Relaxed structures from a DFT study of one Sc atom on free-standing graphene with a four-atom hole (one C and its three neighbours) whose 6 rim atoms each carry one H

They can include metastable forms and reference structures, such as a clean host or a free molecule. Learned potentials proposed many of the starting structures, and made any amorphous part.

A slab (C68H6Sc, net moment 1 μB), relaxed in r2SCAN+rVV10:
75
Lattice="14.7285 0 0 -7.3642 12.7552 0 0 0 14" pbc="T T F"
H -6.277 11.015 5.474
H -5.331 12.694 5.524
C 2.575 0.128 6.44
C 8.545 10.439 6.383
H 6.105 11.54 6.635
H 0.414 1.692 6.692
C -4.901 9.843 6.758
C -3.624 12.067 6.788
C 2.516 1.491 6.943
C 7.329 9.814 6.883
C -3.678 10.62 6.874
C 1.315 2.179 7.043
C 6.134 10.515 6.988
C 9.833 8.461 7.129
C 7.363 8.446 7.248
C -2.45 9.91 7.193
C -2.424 12.753 7.16
C 4.937 1.418 7.3
C 3.72 2.144 7.3
C -3.676 7.775 7.321
C 8.601 7.754 7.26
C -2.449 8.496 7.327
C -1.225 10.617 7.329
C -1.216 12.04 7.332
C 4.924 9.909 7.413
C 7.37 1.409 7.531
C 6.146 2.117 7.478
C 1.237 3.53 7.465
C 3.695 3.54 7.508
C 7.367 5.657 7.547
C 9.823 5.656 7.522
C 8.598 6.36 7.452
C 11.05 6.365 7.488
C -1.223 7.785 7.494
C 6.141 7.774 7.465
C 0.004 8.495 7.526
C 4.917 8.491 7.518
C 0.006 9.912 7.487
C 0.006 12.748 7.491
C 8.584 2.121 7.637
C 6.142 3.535 7.565
C 8.59 3.536 7.625
C 2.463 4.244 7.562
C 4.92 4.247 7.59
C 7.365 4.243 7.591
C 9.813 4.249 7.637
C -2.453 5.659 7.606
C 4.916 5.659 7.632
C -1.224 6.368 7.605
C 1.233 6.366 7.631
C 6.141 6.361 7.567
C 1.234 7.785 7.599
C 3.689 7.786 7.629
C 2.464 8.496 7.61
C 2.475 9.921 7.624
C 1.233 10.621 7.585
C 3.706 10.629 7.645
C 1.232 12.04 7.59
C 9.805 1.415 7.748
C 0.005 4.225 7.69
C 12.265 4.251 7.75
C 0.003 5.644 7.657
C 2.461 5.661 7.653
C 3.688 6.369 7.658
C 2.447 12.752 7.728
C 11.034 3.546 7.756
C 11.01 2.139 7.864
C -1.24 3.526 7.897
C 3.688 12.055 7.862
Sc -5.64 11.709 8.011
C 12.214 1.444 8.148
C 12.18 0.042 8.213
C 13.407 2.177 8.241
H -0.423 1.647 8.526
H 5.726 12.282 8.485

A slab (C68H6Sc, net moment 1 μB), relaxed in r2SCAN+rVV10:
75
Lattice="14.7285 0 0 -7.3642 12.7552 0 0 0 14" pbc="T T F"
H -6.125 11.435 5.221
C 8.631 10.445 5.649
H 6.179 11.535 5.576
C 7.402 9.802 5.872
C 6.173 10.491 5.859
C -4.877 9.873 6.027
C 7.412 8.432 6.233
C -3.65 10.611 6.218
C 8.644 7.75 6.327
C -4.863 8.464 6.269
C -2.423 9.908 6.326
C 4.986 9.893 6.268
C -3.636 7.775 6.418
C 6.187 7.756 6.408
C -2.407 8.486 6.4
C 4.966 8.472 6.424
C -1.183 10.612 6.395
C -3.644 12.038 6.395
C -1.176 12.031 6.401
C -2.397 12.742 6.426
C 4.981 1.402 6.534
C 7.424 1.397 6.531
C 7.417 5.644 6.541
C 6.19 6.347 6.536
C 8.644 6.346 6.493
C -1.181 7.784 6.517
C 3.738 7.776 6.546
C 0.048 8.487 6.504
C 2.507 8.487 6.511
C 0.044 9.902 6.454
C 2.514 9.907 6.472
C 1.279 10.607 6.477
C 3.75 10.627 6.478
C 1.276 12.022 6.487
C 0.053 12.737 6.461
C 2.563 0.029 6.606
C 2.555 1.423 6.641
C 9.873 1.395 6.622
H 0.454 1.55 6.556
C 3.775 2.129 6.615
C 6.205 2.109 6.555
C 8.649 2.108 6.588
C 11.118 2.114 6.606
C 6.195 3.525 6.591
C 8.644 3.526 6.589
C 4.973 4.24 6.632
C 7.421 4.23 6.576
C 4.966 5.651 6.618
C 9.869 5.652 6.584
C -3.636 6.367 6.558
C 3.735 6.361 6.634
C 1.277 7.776 6.559
C 2.5 12.72 6.603
C 1.35 2.13 6.688
C 3.747 3.536 6.672
C 9.867 4.237 6.657
C 0.041 5.647 6.741
C -2.407 5.672 6.676
C 2.508 5.652 6.709
C -1.177 6.37 6.655
C 1.273 6.357 6.668
C 3.728 12.014 6.719
C 1.285 3.508 6.818
C 11.092 3.541 6.777
C 2.514 4.238 6.759
H -5.741 12.293 6.786
C 12.33 1.411 6.885
C 0.025 4.225 6.911
C -2.408 4.274 6.853
C -1.21 3.572 7.107
C 12.21 0.035 7.208
H 5.74 12.27 7.524
C 13.315 2.203 7.573
H -0.582 1.669 8.008
Sc 11.362 1.704 8.779

A slab (C68H6Sc, net moment 1 μB), relaxed in r2SCAN+rVV10:
75
Lattice="14.7285 0 0 -7.3642 12.7552 0 0 0 14" pbc="T T F"
H -6.322 11.223 5.449
H -5.581 12.581 5.578
H 5.967 11.348 5.852
H 0.468 1.81 6.029
C 2.6 0.146 6.192
C 8.528 10.444 6.182
C -4.921 9.887 6.458
C -3.687 10.628 6.469
C -3.658 12.076 6.454
C 2.544 1.5 6.562
C 1.333 2.212 6.571
C 7.332 9.819 6.573
C 6.103 10.522 6.579
C -2.466 9.924 6.72
C 4.926 0.004 6.799
C 9.823 8.493 6.81
C -3.678 7.79 6.915
C -2.453 8.503 6.865
C -1.23 10.623 6.862
C -1.222 12.044 6.907
C 4.937 1.417 6.974
C 3.731 2.153 6.965
C 1.248 3.538 7.022
C -1.229 7.794 7.012
C 8.604 7.782 6.995
C -0.002 8.498 7.047
C 7.365 8.466 6.999
C -0.009 9.914 7.011
C 4.907 9.905 7.032
C 7.377 1.409 7.145
C 6.157 2.12 7.139
C -2.446 5.663 7.138
C -3.674 6.374 7.071
C -1.224 6.374 7.121
C 1.222 10.621 7.119
C 1.229 12.036 7.13
C 0.004 12.748 7.061
Sc 7.009 12.746 7.08
C 8.604 2.118 7.233
C 3.705 3.549 7.17
C 6.153 3.538 7.241
C 8.606 3.536 7.249
C 0.003 4.235 7.211
C 2.471 4.249 7.194
C 9.832 4.246 7.236
C 0.002 5.656 7.177
C 7.379 5.665 7.25
C 9.832 5.664 7.154
C 1.23 6.371 7.194
C 8.607 6.372 7.152
C 1.226 7.787 7.152
C 6.143 7.783 7.188
C 2.453 8.495 7.199
C 4.911 8.496 7.204
C 2.453 9.915 7.183
C 3.683 10.625 7.219
C 9.825 1.409 7.299
C 11.055 3.536 7.298
C -2.441 4.247 7.278
C 7.379 4.247 7.262
C 4.93 4.253 7.274
C 2.46 5.665 7.277
C 4.921 5.666 7.326
C 3.687 6.374 7.324
C 6.148 6.371 7.284
C 3.682 7.791 7.284
C 2.455 12.739 7.276
C 11.042 2.124 7.377
C -1.218 3.537 7.406
C 3.672 12.032 7.416
C 12.245 1.427 7.711
C 12.208 0.006 7.808
C 13.45 2.153 7.786
H -0.448 1.795 8.414
H 5.492 12.258 8.551

A slab (C68H6Sc, net moment 1 μB), relaxed in r2SCAN+rVV10:
75
Lattice="14.7285 0 0 -7.3642 12.7552 0 0 0 14" pbc="T T F"
H -5.391 12.627 5.536
H -6.292 11.101 5.573
H 0.42 1.783 6.339
C 2.561 0.096 6.428
H 6.028 11.506 6.414
C 8.553 10.497 6.475
C -4.896 9.88 6.72
C -3.66 10.616 6.734
C -3.635 12.052 6.696
C 2.51 1.475 6.817
C 1.299 2.171 6.875
C 7.338 9.849 6.879
C 6.13 10.544 6.938
C -2.445 9.914 7.005
C -2.444 12.744 7.028
C -4.897 8.502 7.053
C 4.919 1.415 7.181
C 3.708 2.139 7.191
C -3.672 7.794 7.181
C 8.597 7.789 7.216
C -2.445 8.499 7.156
C 7.365 8.476 7.243
C -1.219 10.622 7.157
C -1.22 12.036 7.176
C 6.133 2.123 7.332
C 1.225 3.536 7.291
C -3.681 6.38 7.327
C -1.221 7.788 7.319
C 0.007 9.917 7.329
C 4.912 9.925 7.35
Sc -6.868 12.502 7.338
C -0.002 12.751 7.331
C 7.36 1.415 7.37
C 3.686 3.543 7.367
C 6.132 3.541 7.419
C 2.452 4.248 7.406
C 4.908 4.252 7.45
C 7.357 4.255 7.447
C -2.457 5.669 7.416
C 7.362 5.674 7.435
C 9.817 5.673 7.374
C -1.226 6.375 7.423
C 8.591 6.382 7.353
C 6.138 7.791 7.412
C 0.006 8.499 7.365
C 1.227 10.627 7.45
C 1.223 12.047 7.439
C 8.573 2.131 7.465
C 8.58 3.549 7.46
C 0.001 4.232 7.502
C 9.805 4.264 7.463
C 12.257 4.259 7.548
C 0.001 5.652 7.48
C 2.453 5.664 7.507
C 4.908 5.668 7.511
C 1.228 6.371 7.476
C 3.682 6.375 7.54
C 6.135 6.377 7.473
C 1.23 7.792 7.455
C 3.683 7.796 7.534
C 2.458 8.504 7.5
C 4.91 8.506 7.455
C 2.466 9.926 7.519
C 9.801 0.009 7.577
C 9.795 1.425 7.577
C 11.028 3.558 7.564
C 3.695 10.636 7.555
C 11.003 2.15 7.684
C -1.247 3.536 7.698
C 3.674 12.067 7.742
C 12.202 1.459 7.993
C 12.158 0.061 8.097
C 13.396 2.194 8.064
H -0.431 1.707 8.434
H 5.67 12.286 8.464

A slab (C68H6), relaxed in r2SCAN+rVV10:
74
Lattice="14.7285 0 0 -7.3642 12.7552 0 0 0 14" pbc="T T F"
H -5.619 12.377 5.618
H 0.415 1.663 6.048
C 2.6 0.088 6.08
C 2.531 1.472 6.333
C 1.316 2.184 6.344
C -3.657 12.068 6.467
C 4.929 0.005 6.721
C 3.724 2.147 6.692
C -3.685 10.637 6.653
C 4.932 1.423 6.776
C 1.237 3.518 6.771
C -4.923 9.916 6.801
C -2.464 9.924 6.794
H 6.19 11.606 6.816
C 6.146 2.125 6.938
C 3.695 3.546 6.867
C 2.462 4.244 6.902
C 11.045 6.365 6.946
C -3.683 7.782 6.867
C 8.595 7.77 6.947
C -2.458 8.498 6.879
C 9.818 8.486 6.85
C -1.226 10.626 6.883
C -1.224 12.044 6.887
C 7.362 1.414 7.031
C 6.14 3.539 6.987
C -0.001 4.214 7.024
C 4.915 4.248 6.984
C 7.362 4.246 7.03
C -0.002 5.636 7.025
C -2.458 5.654 7.014
C 2.454 5.654 7.036
C 7.363 5.658 7.024
C 9.818 5.657 6.988
C -1.229 6.362 7.016
C 1.226 6.362 7.032
C 8.593 6.359 6.985
C -1.23 7.784 6.971
C -0.002 8.495 7.022
C 7.362 8.451 7.004
C -0.002 9.916 7.022
C 7.361 9.859 6.993
C 6.146 10.548 7.012
C 8.575 10.549 6.97
C -0.002 12.752 7.027
C 8.578 2.125 7.125
C 8.586 3.539 7.076
C 9.81 4.248 7.076
C 4.907 5.658 7.062
C 3.679 6.365 7.099
C 6.132 6.359 7.056
C 1.227 7.784 7.073
C 6.129 7.77 7.074
C 11.031 3.546 7.19
C 12.264 4.244 7.151
C 3.679 7.782 7.167
C 2.454 8.497 7.156
C 4.906 8.487 7.168
C 2.461 9.924 7.238
C 4.918 9.916 7.204
C 1.222 10.625 7.159
H -6.202 11.607 7.155
C 1.22 12.044 7.161
C 9.796 0.005 7.324
C 9.793 1.422 7.279
C -1.239 3.518 7.276
C 11.002 2.146 7.36
C 3.683 10.636 7.366
C 3.657 12.066 7.56
C 12.198 1.468 7.703
C 13.412 2.181 7.694
C 12.132 0.082 7.94
H -0.414 1.659 7.983
H 5.63 12.364 8.382
